Relaxed surfaces of Pa2Ni6Ru2P (Amm2)

Miller indices refer to the conventional cell with roughly a = 3.9 Å, b = 16.7 Å, c = 4.8 Å. A slab's termination, or an adsorbate's site, needn't be the most stable one. Unless it was free, the lattice is the bulk crystal's, which may come from another functional.

A (010) slab (6 Ni, 1 P, 2 Pa and 2 Ru atoms), relaxed in RPBE with the first 5 atoms held:
11
Lattice="3.9173 0 0 0 4.8515 0 0 0 22.0648" pbc="T T F"
Ru 1.959 2.338 9.744
Pa 0 0.002 9.859
Ni 0 2.442 11.334
Ni 1.959 3.682 11.956
Ni 1.959 1.256 12.104
Ni 1.959 0.751 7.741
P 1.959 3.422 7.682
Ni 0 2.409 7.975
Ni 0 0.101 12.862
Pa 0 2.472 14.082
Ru 1.959 4.026 14.493

A (010) slab (6 Ni, 1 P, 2 Pa and 2 Ru atoms), relaxed in RPBE with the first 5 atoms held:
11
Lattice="3.9173 0 0 0 4.8515 0 0 0 22.0648" pbc="T T F"
P 1.959 3.422 6.432
Ni 1.959 0.751 6.491
Ni 0 2.409 6.725
Ru 1.959 2.338 8.494
Pa 0 0.002 8.609
Ni 0 2.432 10.026
Ni 1.959 3.768 10.616
Ni 1.959 1.303 10.932
Ni 0 0.116 11.593
Pa 0 2.496 12.799
Ru 1.959 4.046 13.189

A (010) slab (6 Ni, 1 P, 2 Pa and 2 Ru atoms), relaxed in RPBE with the first 6 atoms held:
11
Lattice="3.9173 0 0 0 4.8515 0 0 0 22.0648" pbc="T T F"
Ru 1.959 4.026 6.322
Pa 0 2.472 6.733
Ni 0 0.101 7.953
Ni 1.959 1.256 8.711
Ni 1.959 3.682 8.859
Ni 0 2.442 9.481
Pa 0 0.018 10.996
Ru 1.959 2.376 11.022
Ni 0 2.442 12.806
Ni 1.959 0.788 13.048
P 1.959 3.452 13.104

A (010) slab with N added as an adsorbate (1 N, 12 Ni, 2 P, 4 Pa and 4 Ru atoms), relaxed in RPBE with the first 10 atoms held:
23
Lattice="3.9173 4.8515 0 -3.9173 4.8515 0 0 0 22.0648" pbc="T T F"
P -1.959 3.422 6.432
P 1.959 3.422 6.432
Ni -1.959 5.603 6.491
Ni 1.959 5.603 6.491
Ni 0 2.409 6.725
Ni 0 7.26 6.725
Ru -1.959 7.19 8.494
Ru 1.959 7.19 8.494
Pa 0 0.002 8.609
Pa 0 4.853 8.609
Ni -0.001 2.397 10.066
Ni 0.001 7.249 10.066
Ni -1.959 3.666 10.649
Ni 1.959 3.674 10.689
Ni -1.959 6.064 10.847
Ni 1.959 6.074 10.875
Ni -3.886 4.86 11.515
Ni -0.031 4.86 11.515
Pa -0.042 2.379 12.966
Ru 1.959 4.627 13.023
Pa 0.042 7.23 12.966
Ru -1.959 4.056 13.162
N 1.959 2.762 13.826

A (010) slab with N added as an adsorbate (1 N, 12 Ni, 2 P, 4 Pa and 4 Ru atoms), relaxed in RPBE with the first 10 atoms held:
23
Lattice="3.9173 4.8515 0 -3.9173 4.8515 0 0 0 22.0648" pbc="T T F"
P -1.959 3.422 6.432
P 1.959 3.422 6.432
Ni -1.959 5.603 6.491
Ni 1.959 5.603 6.491
Ni 0 2.409 6.725
Ni 0 7.26 6.725
Ru -1.959 7.19 8.494
Ru 1.959 7.19 8.494
Pa 0 0.002 8.609
Pa 0 4.853 8.609
Ni -0.014 2.483 10.094
Ni 0.014 7.334 10.094
Ni -1.959 3.886 10.449
Ni 1.959 3.877 10.574
Ni -1.959 6.25 10.948
Ni 1.959 6.415 11.298
Ni -0.016 0.129 11.404
Ni 0.016 4.98 11.404
Ru -1.959 4.077 12.927
Pa 0.226 2.594 13
Pa -0.226 7.446 13
Ru 1.959 4.408 13.129
N -1.959 6.098 13.269

A (010) slab with N added as an adsorbate (1 N, 12 Ni, 2 P, 4 Pa and 4 Ru atoms), relaxed in RPBE with the first 10 atoms held:
23
Lattice="3.9173 4.8515 0 -3.9173 4.8515 0 0 0 22.0648" pbc="T T F"
P -1.959 3.422 6.432
P 1.959 3.422 6.432
Ni -1.959 5.603 6.491
Ni 1.959 5.603 6.491
Ni 0 2.409 6.725
Ni 0 7.26 6.725
Ru -1.959 7.19 8.494
Ru 1.959 7.19 8.494
Pa 0 0.002 8.609
Pa 0 4.853 8.609
Ni 0 2.442 10.06
Ni 0 7.255 10.064
Ni -1.992 3.709 10.665
Ni 1.992 3.709 10.665
Ni -1.99 6.13 10.922
Ni 1.99 6.13 10.922
Ni 0 4.88 11.373
Ni 0 0.011 11.597
Pa 0 2.594 12.844
Pa 0 7.183 12.904
Ru -1.926 4.516 13.085
Ru 1.926 4.516 13.085
N 0 5.016 13.587

A (010) slab (12 Ni, 2 P, 4 Pa and 4 Ru atoms), relaxed in RPBE with the first 10 atoms held:
22
Lattice="3.9173 4.8515 0 -3.9173 4.8515 0 0 0 22.0648" pbc="T T F"
P -1.959 3.422 6.432
P 1.959 3.422 6.432
Ni -1.959 5.603 6.491
Ni 1.959 5.603 6.491
Ni 0 2.409 6.725
Ni 0 7.26 6.725
Ru -1.959 7.19 8.494
Ru 1.959 7.19 8.494
Pa 0 0.002 8.609
Pa 0 4.853 8.609
Ni 0 2.435 10.028
Ni 0 7.287 10.028
Ni -1.959 3.772 10.619
Ni 1.959 3.772 10.619
Ni -1.959 6.16 10.94
Ni 1.959 6.159 10.939
Ni 0 0.119 11.594
Ni 0 4.971 11.594
Pa 0 2.506 12.803
Pa 0 7.358 12.803
Ru -1.959 4.058 13.192
Ru 1.959 4.058 13.192
